Relaxed point defects in HfAuGa (P63mc)

Each is one defect in a periodic cell, named by the atoms that it adds and removes. Nearby atoms may have rearranged, and its site needn't be the most stable one. Unless it was free, the lattice is the bulk crystal's, which may come from another functional.

One Ga vacancy (Au16Ga15Hf16), relaxed in r2SCAN:
47
Lattice="0 -7.5535 -6.6394 -8.722 0 6.6394 -17.444 15.1069 13.2788" pbc="T T T"
Ga -2.194 -6.303 -4.787
Hf -2.144 -3.802 -3.304
Au -4.344 -2.521 -2.096
Ga -4.348 -5.04 -1.467
Hf -6.539 -3.776 -0.006
Hf -4.375 -0.001 0.006
Au -8.722 -5.052 1.242
Au -6.581 -1.253 1.224
Ga -8.722 -2.534 1.863
Ga -10.912 1.253 1.859
Ga -6.532 1.253 1.859
Hf -8.722 -0.038 3.315
Au -10.894 1.264 4.539
Au -6.55 1.264 4.539
Au -13.1 5.032 4.543
Au -8.722 5.032 4.553
Ga -15.268 -1.25 5.17
Ga -10.9 -1.265 5.178
Ga -13.096 2.513 5.173
Ga -8.722 2.513 5.177
Hf -15.391 3.699 6.581
Hf -10.904 3.778 6.633
Hf -13.069 7.553 6.646
Au -17.444 2.519 7.892
Au -13.094 2.532 7.865
Au -15.245 6.273 7.87
Au -10.863 6.3 7.863
Ga -13.053 5.04 8.478
Ga -17.444 5.054 8.498
Ga -15.25 8.804 8.492
Hf -19.639 3.793 9.943
Hf -15.249 3.793 9.943
Hf -21.788 7.558 9.971
Hf -17.444 7.587 9.97
Hf -13.1 7.558 9.971
Hf -15.3 11.305 9.974
Au -19.565 8.843 11.237
Au -15.323 8.843 11.237
Au -17.444 12.521 11.249
Ga -23.988 6.289 11.817
Ga -19.62 6.303 11.809
Hf -17.444 7.713 13.212
Hf -19.497 11.253 13.221
Hf -17.444 15.084 13.276
Au -21.794 10.085 14.505
Au -19.643 13.826 14.509
Ga -21.835 12.593 15.117
